Relaxed structures from a DFT study of an adlayer of SiH on Co(0001)

They can include metastable forms and reference structures, such as a clean host or a free molecule. Learned potentials proposed many of the starting structures, and made any amorphous part.

A slab (Co64HSi, net moment 102.7 μB), relaxed in rev-vdW-DF2 with the first 32 atoms held:
66
Lattice="9.913 0 0 -4.9565 8.5849 0 0 0 22.5" pbc="T T F"
Co 0 1.431 6
Co 2.478 1.431 6
Co 4.957 1.431 6
Co 7.435 1.431 6
Co -1.239 3.577 6
Co 1.239 3.577 6
Co 3.717 3.577 6
Co 6.196 3.577 6
Co -2.478 5.723 6
Co 0 5.723 6
Co 2.478 5.723 6
Co 4.957 5.723 6
Co -3.717 7.87 6
Co -1.239 7.87 6
Co 1.239 7.87 6
Co 3.717 7.87 6
Co 1.239 0.715 8.001
Co 3.717 0.715 8.001
Co 6.196 0.715 8.001
Co 8.674 0.715 8.001
Co 0 2.862 8.001
Co 2.478 2.862 8.001
Co 4.957 2.862 8.001
Co 7.435 2.862 8.001
Co -1.239 5.008 8.001
Co 1.239 5.008 8.001
Co 3.717 5.008 8.001
Co 6.196 5.008 8.001
Co -2.478 7.154 8.001
Co 0 7.154 8.001
Co 2.478 7.154 8.001
Co 4.957 7.154 8.001
Co 0.001 1.438 10.028
Co 4.965 1.437 10.028
Co 7.44 1.429 10.04
Co 1.233 3.572 10.028
Co 3.732 3.572 10.028
Co 0.004 5.72 10.04
Co 2.483 5.717 10.042
Co 4.961 5.721 10.039
Co -3.706 7.86 10.028
Co -1.24 7.86 10.028
Co 1.242 7.868 10.041
Co 3.725 7.868 10.042
Co 2.482 1.428 10.051
Co -1.236 3.575 10.054
Co 6.201 3.575 10.053
Co -2.474 5.719 10.053
Co 1.185 0.68 11.989
Co 3.775 0.682 11.988
Co 6.198 0.714 11.98
Co 8.677 0.715 11.981
Co 0.013 2.854 12.002
Co 2.482 2.927 11.988
Co 4.95 2.855 12.002
Co 7.437 2.857 11.989
Co -1.233 5.008 11.989
Co 1.241 5.006 11.981
Co 3.721 5.007 11.981
Co 6.195 5.008 11.989
Co -2.476 7.163 12.002
Co 0.003 7.153 11.98
Co 2.481 7.153 11.979
Co 4.959 7.152 11.981
Si 2.481 1.43 13.645
H 2.474 1.433 15.147

A slab (Co64HSi, net moment 103 μB), relaxed in rev-vdW-DF2 with the first 32 atoms held:
66
Lattice="9.913 0 0 -4.9565 8.5849 0 0 0 22.5" pbc="T T F"
Co 0 1.431 6
Co 2.478 1.431 6
Co 4.957 1.431 6
Co 7.435 1.431 6
Co -1.239 3.577 6
Co 1.239 3.577 6
Co 3.717 3.577 6
Co 6.196 3.577 6
Co -2.478 5.723 6
Co 0 5.723 6
Co 2.478 5.723 6
Co 4.957 5.723 6
Co -3.717 7.87 6
Co -1.239 7.87 6
Co 1.239 7.87 6
Co 3.717 7.87 6
Co 1.239 0.715 8.001
Co 3.717 0.715 8.001
Co 6.196 0.715 8.001
Co 8.674 0.715 8.001
Co 0 2.862 8.001
Co 2.478 2.862 8.001
Co 4.957 2.862 8.001
Co 7.435 2.862 8.001
Co -1.239 5.008 8.001
Co 1.239 5.008 8.001
Co 3.717 5.008 8.001
Co 6.196 5.008 8.001
Co -2.478 7.154 8.001
Co 0 7.154 8.001
Co 2.478 7.154 8.001
Co 4.957 7.154 8.001
Co -0.002 1.432 10.024
Co 2.48 1.429 10.04
Co 4.967 1.432 10.023
Co 7.439 1.428 10.043
Co -1.235 3.575 10.043
Co 1.244 3.576 10.044
Co 3.719 3.576 10.044
Co 6.198 3.576 10.041
Co -2.474 5.714 10.022
Co 0.005 5.721 10.044
Co 2.482 5.721 10.042
Co 4.958 5.722 10.044
Co -3.715 7.869 10.04
Co -1.235 7.868 10.04
Co 1.243 7.866 10.044
Co 3.721 7.866 10.044
Co 1.205 0.735 11.999
Co 3.755 0.738 11.997
Co 6.195 0.714 11.981
Co 8.678 0.714 11.981
Co 0.003 2.859 11.981
Co 2.48 2.851 12.006
Co 4.956 2.86 11.979
Co 7.437 2.861 11.985
Co -1.238 5.009 11.981
Co 1.241 5.008 11.981
Co 3.718 5.008 11.981
Co 6.197 5.009 11.979
Co -2.478 7.11 11.996
Co -0.009 7.159 12.004
Co 2.479 7.153 11.981
Co 4.967 7.158 12.006
Si 2.479 -0.001 13.683
H 2.483 -0.001 15.184

A slab (Co64H4Si4, net moment 98.7 μB), relaxed in rev-vdW-DF2 with the first 32 atoms held:
72
Lattice="9.913 0 0 -4.9565 8.5849 0 0 0 22.5" pbc="T T F"
Co 0 1.431 6
Co 2.478 1.431 6
Co 4.957 1.431 6
Co 7.435 1.431 6
Co -1.239 3.577 6
Co 1.239 3.577 6
Co 3.717 3.577 6
Co 6.196 3.577 6
Co -2.478 5.723 6
Co 0 5.723 6
Co 2.478 5.723 6
Co 4.957 5.723 6
Co -3.717 7.87 6
Co -1.239 7.87 6
Co 1.239 7.87 6
Co 3.717 7.87 6
Co 1.239 0.715 8.001
Co 3.717 0.715 8.001
Co 6.196 0.715 8.001
Co 8.674 0.715 8.001
Co 0 2.862 8.001
Co 2.478 2.862 8.001
Co 4.957 2.862 8.001
Co 7.435 2.862 8.001
Co -1.239 5.008 8.001
Co 1.239 5.008 8.001
Co 3.717 5.008 8.001
Co 6.196 5.008 8.001
Co -2.478 7.154 8.001
Co 0 7.154 8.001
Co 2.478 7.154 8.001
Co 4.957 7.154 8.001
Co -0.007 1.435 10.008
Co 2.477 1.435 10.03
Co 4.959 1.429 10.023
Co 7.433 1.442 10.026
Co -1.249 3.573 10.026
Co 1.234 3.58 10.044
Co 3.713 3.577 10.03
Co 6.201 3.574 10.039
Co -2.476 5.722 10.023
Co -0.001 5.734 10.026
Co 2.471 5.727 10.008
Co 4.955 5.727 10.03
Co -3.722 7.869 10.03
Co -1.234 7.867 10.039
Co 1.229 7.865 10.026
Co 3.713 7.872 10.044
Co 1.184 0.747 11.963
Co 3.707 0.715 12.022
Co 6.269 0.673 11.97
Co 8.677 0.718 11.97
Co -0.001 2.857 11.97
Co 2.46 2.872 12.008
Co 4.952 2.871 12.022
Co 7.452 2.852 12.002
Co -1.166 4.965 11.97
Co 1.243 5.011 11.97
Co 3.663 5.04 11.963
Co 6.185 5.007 12.022
Co 0.017 7.144 12.002
Co 2.478 7.15 11.97
Co -2.483 7.164 12.022
Co 4.938 7.165 12.008
Si 2.404 0.043 13.688
Si 5.033 1.387 13.671
Si 4.882 4.335 13.688
Si -2.401 5.679 13.671
H 2.348 0.075 15.187
H 5.101 1.348 15.171
H 4.826 4.367 15.187
H -2.334 5.64 15.171

A slab (Co64H4Si4, net moment 98.8 μB), relaxed in rev-vdW-DF2 with the first 32 atoms held:
72
Lattice="9.913 0 0 -4.9565 8.5849 0 0 0 22.5" pbc="T T F"
Co 0 1.431 6
Co 2.478 1.431 6
Co 4.957 1.431 6
Co 7.435 1.431 6
Co -1.239 3.577 6
Co 1.239 3.577 6
Co 3.717 3.577 6
Co 6.196 3.577 6
Co -2.478 5.723 6
Co 0 5.723 6
Co 2.478 5.723 6
Co 4.957 5.723 6
Co -3.717 7.87 6
Co -1.239 7.87 6
Co 1.239 7.87 6
Co 3.717 7.87 6
Co 1.239 0.715 8.001
Co 3.717 0.715 8.001
Co 6.196 0.715 8.001
Co 8.674 0.715 8.001
Co 0 2.862 8.001
Co 2.478 2.862 8.001
Co 4.957 2.862 8.001
Co 7.435 2.862 8.001
Co -1.239 5.008 8.001
Co 1.239 5.008 8.001
Co 3.717 5.008 8.001
Co 6.196 5.008 8.001
Co -2.478 7.154 8.001
Co 0 7.154 8.001
Co 2.478 7.154 8.001
Co 4.957 7.154 8.001
Co -0.01 1.423 9.983
Co 2.477 1.435 10.03
Co 4.966 1.435 10.026
Co 7.449 1.445 10.03
Co 1.245 3.592 10.022
Co 3.712 3.579 10.016
Co 6.218 3.578 9.992
Co -2.479 5.722 10.038
Co 2.473 5.727 10.044
Co 4.95 5.735 10.026
Co -3.719 7.87 10.034
Co -1.232 7.87 10.034
Co 1.231 7.86 10.021
Co -1.249 3.58 10.063
Co -0.003 5.721 10.051
Co 3.714 7.874 10.059
Co 0.075 2.809 11.939
Co 1.193 0.746 11.968
Co 3.727 0.737 12.02
Co 6.266 0.668 11.968
Co 8.681 0.727 11.993
Co 2.486 2.871 11.989
Co 4.962 2.946 11.964
Co 1.242 4.995 11.996
Co 3.708 5.009 11.975
Co 6.12 4.977 11.98
Co -2.485 7.182 12.017
Co 0.02 7.155 11.993
Co 2.477 7.151 11.979
Co 4.951 7.152 12.005
Co 7.374 2.818 12.073
Co -1.208 5.021 12.058
Si 5.056 1.482 13.639
Si 2.443 0.066 13.686
Si -1.044 3.489 13.679
Si -2.563 5.76 13.69
H 5.121 1.548 15.138
H 2.379 0.124 15.184
H -1 3.327 15.171
H -2.746 5.728 15.179

A slab (Co64H4Si4, net moment 98.9 μB), relaxed in rev-vdW-DF2 with the first 32 atoms held:
72
Lattice="9.913 0 0 -4.9565 8.5849 0 0 0 22.5" pbc="T T F"
Co 0 1.431 6
Co 2.478 1.431 6
Co 4.957 1.431 6
Co 7.435 1.431 6
Co -1.239 3.577 6
Co 1.239 3.577 6
Co 3.717 3.577 6
Co 6.196 3.577 6
Co -2.478 5.723 6
Co 0 5.723 6
Co 2.478 5.723 6
Co 4.957 5.723 6
Co -3.717 7.87 6
Co -1.239 7.87 6
Co 1.239 7.87 6
Co 3.717 7.87 6
Co 1.239 0.715 8.001
Co 3.717 0.715 8.001
Co 6.196 0.715 8.001
Co 8.674 0.715 8.001
Co 0 2.862 8.001
Co 2.478 2.862 8.001
Co 4.957 2.862 8.001
Co 7.435 2.862 8.001
Co -1.239 5.008 8.001
Co 1.239 5.008 8.001
Co 3.717 5.008 8.001
Co 6.196 5.008 8.001
Co -2.478 7.154 8.001
Co 0 7.154 8.001
Co 2.478 7.154 8.001
Co 4.957 7.154 8.001
Co -0.006 1.425 9.99
Co 2.478 1.431 10.04
Co 4.967 1.425 9.986
Co 7.436 1.431 10.046
Co -1.242 3.576 10.036
Co 1.24 3.576 10.041
Co 3.717 3.577 10.04
Co 6.2 3.576 10.035
Co -2.477 5.723 10.023
Co 0 5.727 10.035
Co 2.48 5.732 9.99
Co 4.958 5.727 10.035
Co -3.719 7.867 10.035
Co -1.235 7.866 10.035
Co 1.24 7.869 10.045
Co 3.717 7.87 10.045
Co 1.196 0.748 11.977
Co 6.195 0.716 11.97
Co 8.674 0.717 11.971
Co 3.763 0.751 11.974
Co 0.009 2.805 11.977
Co 4.949 2.804 11.974
Co 7.436 2.846 12.01
Co -1.208 4.99 12.027
Co 1.293 5.029 11.976
Co 3.668 5.029 11.978
Co 6.168 4.993 12.029
Co -2.479 7.186 12.028
Co 0.015 7.161 12.009
Co 2.478 7.154 11.971
Co 4.941 7.164 12.007
Co 2.477 2.862 12.062
Si 2.482 0.086 13.673
Si 0.078 4.249 13.677
Si 4.886 4.244 13.673
Si -2.472 5.721 13.695
H 2.491 0.154 15.174
H 0.143 4.204 15.177
H 4.833 4.201 15.175
H -2.488 5.73 15.197

A slab (Co64H4Si4, net moment 98.9 μB), relaxed in rev-vdW-DF2 with the first 32 atoms held:
72
Lattice="9.913 0 0 -4.9565 8.5849 0 0 0 22.5" pbc="T T F"
Co 0 1.431 6
Co 2.478 1.431 6
Co 4.957 1.431 6
Co 7.435 1.431 6
Co -1.239 3.577 6
Co 1.239 3.577 6
Co 3.717 3.577 6
Co 6.196 3.577 6
Co -2.478 5.723 6
Co 0 5.723 6
Co 2.478 5.723 6
Co 4.957 5.723 6
Co -3.717 7.87 6
Co -1.239 7.87 6
Co 1.239 7.87 6
Co 3.717 7.87 6
Co 1.239 0.715 8.001
Co 3.717 0.715 8.001
Co 6.196 0.715 8.001
Co 8.674 0.715 8.001
Co 0 2.862 8.001
Co 2.478 2.862 8.001
Co 4.957 2.862 8.001
Co 7.435 2.862 8.001
Co -1.239 5.008 8.001
Co 1.239 5.008 8.001
Co 3.717 5.008 8.001
Co 6.196 5.008 8.001
Co -2.478 7.154 8.001
Co 0 7.154 8.001
Co 2.478 7.154 8.001
Co 4.957 7.154 8.001
Co -0.001 1.432 10.043
Co 2.476 1.428 10.038
Co 4.962 1.426 10.039
Co 7.432 1.429 10.042
Co -1.239 3.581 10.046
Co 1.24 3.579 9.986
Co 3.717 3.579 10.034
Co 6.196 3.577 10.025
Co -2.461 5.713 10.008
Co -0.007 5.712 10.032
Co 2.473 5.722 10.045
Co 4.948 5.719 10.02
Co -3.718 7.874 10.024
Co -1.236 7.864 10.033
Co 1.244 7.878 10.025
Co 3.718 7.862 10.01
Co 1.22 0.715 12.02
Co 3.705 0.712 12.022
Co 6.209 0.69 12.014
Co 8.679 0.652 11.98
Co 0.05 2.885 11.986
Co 2.425 2.89 11.971
Co 4.937 2.869 12.019
Co 7.461 2.857 12.025
Co -1.238 5.024 12.023
Co 1.234 5.002 11.968
Co 3.715 5.015 11.998
Co 6.196 5.086 11.973
Co -2.54 7.116 11.98
Co 0.068 7.114 11.975
Co 2.484 7.154 11.969
Co 4.954 7.153 11.965
Si -1.195 2.099 13.678
Si 3.66 2.168 13.689
Si 6.2 3.631 13.67
Si -1.217 7.802 13.651
H -1.147 2.076 15.179
H 3.577 2.204 15.187
H 6.205 3.762 15.166
H -1.249 7.721 15.151

A slab (Co64H6Si6, net moment 96.4 μB), relaxed in rev-vdW-DF2 with the first 32 atoms held:
76
Lattice="9.913 0 0 -4.9565 8.5849 0 0 0 22.5" pbc="T T F"
Co 0 1.431 6
Co 2.478 1.431 6
Co 4.957 1.431 6
Co 7.435 1.431 6
Co -1.239 3.577 6
Co 1.239 3.577 6
Co 3.717 3.577 6
Co 6.196 3.577 6
Co -2.478 5.723 6
Co 0 5.723 6
Co 2.478 5.723 6
Co 4.957 5.723 6
Co -3.717 7.87 6
Co -1.239 7.87 6
Co 1.239 7.87 6
Co 3.717 7.87 6
Co 1.239 0.715 8.001
Co 3.717 0.715 8.001
Co 6.196 0.715 8.001
Co 8.674 0.715 8.001
Co 0 2.862 8.001
Co 2.478 2.862 8.001
Co 4.957 2.862 8.001
Co 7.435 2.862 8.001
Co -1.239 5.008 8.001
Co 1.239 5.008 8.001
Co 3.717 5.008 8.001
Co 6.196 5.008 8.001
Co -2.478 7.154 8.001
Co 0 7.154 8.001
Co 2.478 7.154 8.001
Co 4.957 7.154 8.001
Co 0.004 1.429 10.011
Co 4.957 1.427 10.013
Co 7.437 1.431 10.026
Co 2.48 1.452 10
Co -1.24 3.574 10.029
Co 1.25 3.574 10.04
Co 3.711 3.574 10.039
Co 6.198 3.574 10.029
Co -2.476 5.726 9.971
Co 0.006 5.725 10.03
Co 2.481 5.721 10.011
Co 4.955 5.725 10.031
Co -3.724 7.862 10.018
Co -1.23 7.863 10.019
Co 1.236 7.862 10.03
Co 3.725 7.863 10.031
Co 1.316 0.672 11.957
Co 3.648 0.672 11.96
Co 6.194 0.706 12
Co 8.683 0.708 12.006
Co 2.482 2.829 12.006
Co -0.002 2.865 12.011
Co 4.963 2.864 12.009
Co 7.435 2.881 12.001
Co -1.292 5.036 11.958
Co 1.219 5.005 12.013
Co 3.746 5.004 12.008
Co 6.257 5.036 11.958
Co -2.476 7.142 11.95
Co 4.992 7.15 12
Co -0.031 7.152 12
Co 2.481 7.157 12.008
Si 7.436 0.012 13.702
Si 0.083 1.39 13.661
Si 4.888 1.391 13.662
Si -0.072 4.317 13.68
Si 5.035 4.316 13.679
Si 2.487 5.701 13.692
H 7.447 0.019 15.204
H 0.201 1.337 15.158
H 4.766 1.338 15.158
H -0.176 4.356 15.177
H 5.146 4.357 15.176
H 2.48 5.696 15.194

A slab (Co64H6Si6, net moment 95.9 μB), relaxed in rev-vdW-DF2 with the first 32 atoms held:
76
Lattice="9.913 0 0 -4.9565 8.5849 0 0 0 22.5" pbc="T T F"
Co 0 1.431 6
Co 2.478 1.431 6
Co 4.957 1.431 6
Co 7.435 1.431 6
Co -1.239 3.577 6
Co 1.239 3.577 6
Co 3.717 3.577 6
Co 6.196 3.577 6
Co -2.478 5.723 6
Co 0 5.723 6
Co 2.478 5.723 6
Co 4.957 5.723 6
Co -3.717 7.87 6
Co -1.239 7.87 6
Co 1.239 7.87 6
Co 3.717 7.87 6
Co 1.239 0.715 8.001
Co 3.717 0.715 8.001
Co 6.196 0.715 8.001
Co 8.674 0.715 8.001
Co 0 2.862 8.001
Co 2.478 2.862 8.001
Co 4.957 2.862 8.001
Co 7.435 2.862 8.001
Co -1.239 5.008 8.001
Co 1.239 5.008 8.001
Co 3.717 5.008 8.001
Co 6.196 5.008 8.001
Co -2.478 7.154 8.001
Co 0 7.154 8.001
Co 2.478 7.154 8.001
Co 4.957 7.154 8.001
Co 0.003 1.43 10.016
Co 2.478 1.434 10.034
Co 4.96 1.431 10.021
Co 7.44 1.45 10.01
Co -1.243 3.572 10.041
Co 1.244 3.572 10.035
Co 3.704 3.568 9.999
Co 6.216 3.569 10.01
Co -2.475 5.723 10.016
Co 0 5.726 10.034
Co 2.481 5.723 10.021
Co 4.961 5.742 10.01
Co -3.721 7.864 10.041
Co -1.235 7.865 10.035
Co 1.226 7.86 9.999
Co 3.738 7.862 10.01
Co 1.24 0.706 12.008
Co 3.731 0.719 12.013
Co 6.259 0.678 11.964
Co 8.61 0.677 11.963
Co 7.41 2.845 12.014
Co -0.005 2.861 12.012
Co 2.507 2.874 11.993
Co 4.96 2.931 11.964
Co -1.239 4.998 12.008
Co 1.253 5.011 12.013
Co 3.781 4.971 11.964
Co 6.132 4.969 11.963
Co 4.932 7.138 12.014
Co -2.483 7.154 12.012
Co 0.029 7.167 11.993
Co 2.481 7.224 11.964
Si 5.026 1.469 13.639
Si 2.548 5.761 13.639
Si 2.491 0.006 13.705
Si -0.056 1.393 13.667
Si 0.013 4.298 13.705
Si -2.534 5.686 13.667
H 5.123 1.533 15.138
H 2.644 5.825 15.138
H 2.513 0.006 15.207
H -0.203 1.313 15.16
H 0.034 4.298 15.207
H -2.681 5.605 15.16

A slab (Co64H6Si6, net moment 96.2 μB), relaxed in rev-vdW-DF2 with the first 32 atoms held:
76
Lattice="9.913 0 0 -4.9565 8.5849 0 0 0 22.5" pbc="T T F"
Co 0 1.431 6
Co 2.478 1.431 6
Co 4.957 1.431 6
Co 7.435 1.431 6
Co -1.239 3.577 6
Co 1.239 3.577 6
Co 3.717 3.577 6
Co 6.196 3.577 6
Co -2.478 5.723 6
Co 0 5.723 6
Co 2.478 5.723 6
Co 4.957 5.723 6
Co -3.717 7.87 6
Co -1.239 7.87 6
Co 1.239 7.87 6
Co 3.717 7.87 6
Co 1.239 0.715 8.001
Co 3.717 0.715 8.001
Co 6.196 0.715 8.001
Co 8.674 0.715 8.001
Co 0 2.862 8.001
Co 2.478 2.862 8.001
Co 4.957 2.862 8.001
Co 7.435 2.862 8.001
Co -1.239 5.008 8.001
Co 1.239 5.008 8.001
Co 3.717 5.008 8.001
Co 6.196 5.008 8.001
Co -2.478 7.154 8.001
Co 0 7.154 8.001
Co 2.478 7.154 8.001
Co 4.957 7.154 8.001
Co -0.005 1.429 10.034
Co 2.478 1.431 10.037
Co 4.957 1.425 10.028
Co 7.442 1.427 10.033
Co -1.235 3.575 10.012
Co 1.239 3.583 10.034
Co 3.72 3.576 9.952
Co 6.201 3.58 10.028
Co -2.478 5.717 10.028
Co 0.007 5.719 10.033
Co 2.473 5.721 10.034
Co 4.956 5.724 10.037
Co -3.715 7.868 9.953
Co -1.234 7.872 10.028
Co 1.243 7.867 10.012
Co 3.717 7.875 10.034
Co 1.246 0.652 11.966
Co 3.693 0.729 12.021
Co 6.187 0.729 12.012
Co 8.696 0.703 12.008
Co 0.037 2.84 12.017
Co 2.536 2.888 11.966
Co 4.912 2.887 11.951
Co 7.419 2.863 12.012
Co 3.724 4.944 11.965
Co -1.248 5.021 12.012
Co 1.262 4.995 12.008
Co 6.171 5.022 12.021
Co 2.516 7.132 12.017
Co -2.522 7.179 11.951
Co -0.016 7.155 12.012
Co 5.015 7.18 11.966
Si 1.321 2.099 13.66
Si 6.129 2.184 13.68
Si -1.216 3.563 13.69
Si 3.799 6.39 13.659
Si -1.306 6.477 13.68
Si 1.262 7.856 13.69
H 1.4 2.054 15.16
H 6.023 2.244 15.177
H -1.224 3.569 15.192
H 3.878 6.345 15.16
H -1.413 6.539 15.178
H 1.255 7.859 15.193

A slab (Co64H6Si6, net moment 96.4 μB), relaxed in rev-vdW-DF2 with the first 32 atoms held:
76
Lattice="9.913 0 0 -4.9565 8.5849 0 0 0 22.5" pbc="T T F"
Co 0 1.431 6
Co 2.478 1.431 6
Co 4.957 1.431 6
Co 7.435 1.431 6
Co -1.239 3.577 6
Co 1.239 3.577 6
Co 3.717 3.577 6
Co 6.196 3.577 6
Co -2.478 5.723 6
Co 0 5.723 6
Co 2.478 5.723 6
Co 4.957 5.723 6
Co -3.717 7.87 6
Co -1.239 7.87 6
Co 1.239 7.87 6
Co 3.717 7.87 6
Co 1.239 0.715 8.001
Co 3.717 0.715 8.001
Co 6.196 0.715 8.001
Co 8.674 0.715 8.001
Co 0 2.862 8.001
Co 2.478 2.862 8.001
Co 4.957 2.862 8.001
Co 7.435 2.862 8.001
Co -1.239 5.008 8.001
Co 1.239 5.008 8.001
Co 3.717 5.008 8.001
Co 6.196 5.008 8.001
Co -2.478 7.154 8.001
Co 0 7.154 8.001
Co 2.478 7.154 8.001
Co 4.957 7.154 8.001
Co -2.474 5.721 9.95
Co 0.003 1.43 10.014
Co 2.482 1.435 10.03
Co 4.96 1.429 10.013
Co 7.438 1.446 10.002
Co -1.241 3.576 10.04
Co 1.247 3.572 10.032
Co 3.716 3.572 10.03
Co 6.202 3.576 10.039
Co 0 5.725 10.04
Co 2.481 5.721 10.014
Co 4.962 5.728 10.038
Co -3.719 7.863 10.038
Co -1.235 7.865 10.039
Co 1.228 7.859 10.002
Co 3.734 7.86 10.003
Co 1.245 0.694 12.008
Co 3.722 0.697 12.01
Co 6.266 0.675 11.963
Co 8.615 0.677 11.965
Co -0.012 2.87 12.012
Co 2.482 2.86 11.985
Co 4.976 2.867 12.011
Co 7.437 2.853 12.017
Co -1.29 5.037 11.967
Co 1.226 5.015 12.012
Co 3.738 5.013 12.008
Co 6.253 5.039 11.965
Co -2.476 7.089 11.965
Co 0.009 7.157 12.017
Co 2.482 7.224 11.965
Co 4.952 7.157 12.02
Si -0.037 1.401 13.667
Si 5.011 1.399 13.666
Si -0.048 4.319 13.684
Si 5.012 4.319 13.682
Si 2.486 5.77 13.667
Si -2.472 8.524 13.682
H -0.179 1.328 15.16
H 5.133 1.327 15.161
H -0.152 4.38 15.179
H 5.135 4.381 15.176
H 2.478 5.929 15.16
H -2.464 8.386 15.176

A slab (Co64H8Si8, net moment 95.3 μB), relaxed in rev-vdW-DF2 with the first 32 atoms held:
80
Lattice="9.913 0 0 -4.9565 8.5849 0 0 0 22.5" pbc="T T F"
Co 0 1.431 6
Co 2.478 1.431 6
Co 4.957 1.431 6
Co 7.435 1.431 6
Co -1.239 3.577 6
Co 1.239 3.577 6
Co 3.717 3.577 6
Co 6.196 3.577 6
Co -2.478 5.723 6
Co 0 5.723 6
Co 2.478 5.723 6
Co 4.957 5.723 6
Co -3.717 7.87 6
Co -1.239 7.87 6
Co 1.239 7.87 6
Co 3.717 7.87 6
Co 1.239 0.715 8.001
Co 3.717 0.715 8.001
Co 6.196 0.715 8.001
Co 8.674 0.715 8.001
Co 0 2.862 8.001
Co 2.478 2.862 8.001
Co 4.957 2.862 8.001
Co 7.435 2.862 8.001
Co -1.239 5.008 8.001
Co 1.239 5.008 8.001
Co 3.717 5.008 8.001
Co 6.196 5.008 8.001
Co -2.478 7.154 8.001
Co 0 7.154 8.001
Co 2.478 7.154 8.001
Co 4.957 7.154 8.001
Co 0.002 1.43 9.997
Co 2.481 1.437 10.02
Co 4.958 1.43 9.997
Co 7.437 1.437 10.02
Co -1.243 3.572 10.02
Co 1.247 3.573 10.022
Co 3.713 3.572 10.02
Co 6.203 3.573 10.022
Co -2.476 5.722 9.997
Co 0.002 5.73 10.02
Co 2.48 5.722 9.997
Co 4.959 5.73 10.02
Co -3.722 7.864 10.02
Co -1.232 7.865 10.022
Co 1.235 7.864 10.02
Co 3.725 7.865 10.022
Co 1.247 0.711 11.984
Co 3.714 0.712 11.989
Co 6.204 0.711 11.984
Co 8.67 0.712 11.989
Co 0.002 2.867 11.989
Co 2.48 2.861 11.983
Co 4.958 2.867 11.989
Co 7.437 2.861 11.983
Co -1.231 5.003 11.984
Co 1.235 5.004 11.989
Co 3.725 5.003 11.984
Co 6.192 5.004 11.989
Co -2.477 7.159 11.989
Co 0.002 7.153 11.983
Co 2.48 7.159 11.989
Co 4.958 7.153 11.983
Si 2.479 -0.001 13.694
Si 7.435 0 13.694
Si 0.004 1.428 13.682
Si 4.961 1.428 13.683
Si 0.001 4.293 13.694
Si 4.957 4.292 13.694
Si -2.474 5.721 13.683
Si 2.482 5.721 13.683
H -0.003 1.432 15.184
H 4.953 1.432 15.185
H 0.007 4.29 15.194
H 4.963 4.287 15.194
H -2.483 5.725 15.185
H 2.475 5.725 15.185
H -2.47 8.58 15.194
H 2.485 8.582 15.195

A slab (Co64H8Si8, net moment 94.4 μB), relaxed in rev-vdW-DF2 with the first 32 atoms held:
80
Lattice="9.913 0 0 -4.9565 8.5849 0 0 0 22.5" pbc="T T F"
Co 0 1.431 6
Co 2.478 1.431 6
Co 4.957 1.431 6
Co 7.435 1.431 6
Co -1.239 3.577 6
Co 1.239 3.577 6
Co 3.717 3.577 6
Co 6.196 3.577 6
Co -2.478 5.723 6
Co 0 5.723 6
Co 2.478 5.723 6
Co 4.957 5.723 6
Co -3.717 7.87 6
Co -1.239 7.87 6
Co 1.239 7.87 6
Co 3.717 7.87 6
Co 1.239 0.715 8.001
Co 3.717 0.715 8.001
Co 6.196 0.715 8.001
Co 8.674 0.715 8.001
Co 0 2.862 8.001
Co 2.478 2.862 8.001
Co 4.957 2.862 8.001
Co 7.435 2.862 8.001
Co -1.239 5.008 8.001
Co 1.239 5.008 8.001
Co 3.717 5.008 8.001
Co 6.196 5.008 8.001
Co -2.478 7.154 8.001
Co 0 7.154 8.001
Co 2.478 7.154 8.001
Co 4.957 7.154 8.001
Co 0.007 1.432 10.029
Co 2.48 1.431 10.038
Co 4.973 1.419 10.029
Co 7.432 1.421 10.02
Co -1.24 3.58 10.032
Co 1.236 3.569 9.995
Co 3.712 3.573 10.013
Co 6.195 3.576 9.991
Co -2.475 5.719 9.992
Co -0.011 5.716 10.011
Co 2.496 5.721 10.025
Co 4.956 5.722 10.001
Co -3.711 7.878 10.018
Co -1.222 7.862 10.018
Co 1.249 7.871 10.021
Co 3.721 7.86 10.011
Co 1.251 0.728 11.994
Co 3.721 0.719 12.007
Co 6.202 0.69 11.991
Co 8.684 0.716 11.984
Co 7.424 2.841 11.978
Co 0.02 2.851 12.014
Co 2.446 2.88 11.995
Co 4.942 2.852 11.987
Co -1.255 5.038 11.998
Co 1.238 4.993 11.96
Co 3.766 4.971 12.003
Co 6.204 5.007 11.97
Co 0.061 7.117 11.992
Co 4.988 7.148 11.978
Co -2.463 7.15 11.984
Co 2.462 7.159 12.034
Si 3.713 2.148 13.691
Si 8.622 2.099 13.709
Si 6.183 3.581 13.673
Si 0.059 4.356 13.706
Si 2.426 5.638 13.692
Si -3.686 6.421 13.683
Si -1.213 7.857 13.673
Si 3.787 7.911 13.699
H 8.556 2.036 15.208
H 3.611 2.233 15.188
H 6.163 3.611 15.175
H -0.028 4.533 15.196
H 2.529 5.477 15.184
H -3.665 6.395 15.184
H -1.103 7.766 15.17
H 3.836 7.957 15.199
